Relaxed surfaces of CO2 (Pa-3)

Miller indices refer to the conventional cell with roughly a = 5.6 Å. A slab's termination, or an adsorbate's site, needn't be the most stable one. Unless it was free, the lattice is the bulk crystal's, which may come from another functional.

A (201) slab (20 C and 40 O atoms), relaxed in r2SCAN+rVV10 with the first 25 atoms held:
60
Lattice="5.4424 0 0 0 12.1695 0 0 0 26.3878" pbc="T T F"
O 4.772 4.55 10.76
C 0 3.651 11.06
C 2.721 9.736 11.06
O 0.67 2.752 11.359
O 4.772 11.87 11.378
O 3.391 6.983 11.977
O 2.051 10.035 11.958
C 0 0 12.277
C 2.721 6.085 12.277
O 3.391 2.134 12.595
O 2.051 5.186 12.576
O 0.67 0.3 13.175
O 4.772 9.417 13.194
C 2.721 2.434 13.493
C 0 8.519 13.493
O 4.772 4.568 13.812
O 0.67 7.62 13.793
O 2.051 2.733 14.392
O 3.391 11.851 14.411
C 0 4.868 14.71
C 2.721 10.953 14.71
O 3.391 7.002 15.029
O 2.051 10.054 15.01
O 4.772 2.116 15.628
O 0.67 5.167 15.609
O 4.651 2.041 6.484
C 5.364 2.374 7.333
O 3.437 4.545 7.703
O 0.654 2.703 8.177
O 4.726 11.78 8.354
C 2.773 4.884 8.59
C 5.402 10.884 8.652
O 4.815 7.009 8.917
O 0.646 9.99 8.927
O 2.095 5.229 9.469
O 3.404 2.133 9.577
C 2.721 1.225 9.811
C 0 7.296 9.848
O 2.034 0.316 10.034
O 3.39 9.438 10.16
O 0.638 7.583 10.776
C 5.439 1.203 15.896
C 2.728 7.303 15.932
O 0.662 0.294 16.17
O 4.745 9.441 16.263
O 2.064 7.601 16.836
O 3.361 4.563 16.918
C 5.436 9.741 17.148
C 2.698 3.639 17.154
O 2.049 2.711 17.403
O 3.397 11.983 17.507
O 0.685 10.042 18.028
O 4.81 6.992 18.157
C 2.713 0.028 18.424
C 0.055 6.086 18.399
O 0.725 5.176 18.653
O 2.044 0.253 19.341
O 3.377 9.477 19.267
C 2.66 8.618 19.576
O 1.952 7.76 19.904

A (302) slab (28 C and 56 O atoms), relaxed in r2SCAN+rVV10:
84
Lattice="5.4424 0 0 0 19.6227 0 0 0 25.4439" pbc="T T F"
O 4.6 1.272 6.472
C 5.334 1.492 7.339
O 4.742 13.456 7.93
O 3.374 3.623 7.992
O 3.497 8.364 7.976
O 4.76 18.233 8.014
O 0.643 1.71 8.203
C 2.791 7.466 8.178
C 5.432 17.304 8.201
O 2.076 6.57 8.36
O 0.669 16.379 8.366
C 2.734 3.777 8.946
C 5.426 13.568 8.857
O 3.419 0.963 9.548
O 4.769 5.845 9.534
O 4.74 10.763 9.534
O 3.431 15.684 9.522
C 2.739 0.03 9.655
C 5.401 9.82 9.672
O 0.631 8.882 9.797
O 0.683 13.671 9.782
O 2.056 18.719 9.753
O 2.087 3.931 9.899
C 2.736 15.866 10.431
C 0.005 6.046 10.452
O 3.371 8.111 11.034
O 4.778 17.948 11.035
O 4.809 3.207 11.064
O 3.391 13.037 11.075
C 0.034 2.269 11.207
C 2.722 12.097 11.187
O 0.7 1.33 11.35
O 2.053 11.154 11.289
O 2.04 16.049 11.343
O 0.683 6.247 11.373
C 2.707 8.309 11.964
C 0.014 18.127 11.959
O 4.765 10.359 12.549
O 4.792 15.283 12.526
O 3.413 0.561 12.56
O 3.395 5.46 12.576
C 2.733 4.523 12.746
C 0.012 14.345 12.698
O 2.071 3.585 12.918
O 2.044 8.509 12.895
O 0.674 13.408 12.868
O 0.691 18.307 12.884
C 2.735 0.741 13.485
C 5.428 10.559 13.48
O 4.761 2.819 14.101
O 3.404 12.621 14.071
O 3.421 17.538 14.094
O 4.774 7.714 14.155
C 2.755 16.598 14.237
C 0.001 6.771 14.257
O 2.057 0.92 14.409
O 0.67 5.831 14.369
O 0.65 10.757 14.41
O 2.088 15.661 14.38
C 0.015 3.002 15.013
C 2.726 12.822 14.992
O 4.808 14.937 15.545
O 3.353 9.986 15.647
O 4.777 0.149 15.691
O 3.404 5.197 15.662
C 2.68 9.048 15.772
C 0.017 18.838 15.789
O 0.71 3.184 15.922
O 2.019 8.105 15.91
O 2.048 13.023 15.91
O 0.698 17.905 15.896
C 0.013 15.091 16.498
C 2.705 5.3 16.587
O 3.39 2.489 17.078
O 4.797 12.298 17.084
C 2.711 1.564 17.243
O 3.364 17.158 17.241
C 0.07 11.402 17.266
O 2.039 0.635 17.43
O 2.021 5.412 17.514
O 0.776 10.504 17.467
O 0.652 15.245 17.452
C 2.613 17.376 18.104
O 1.879 17.596 18.972
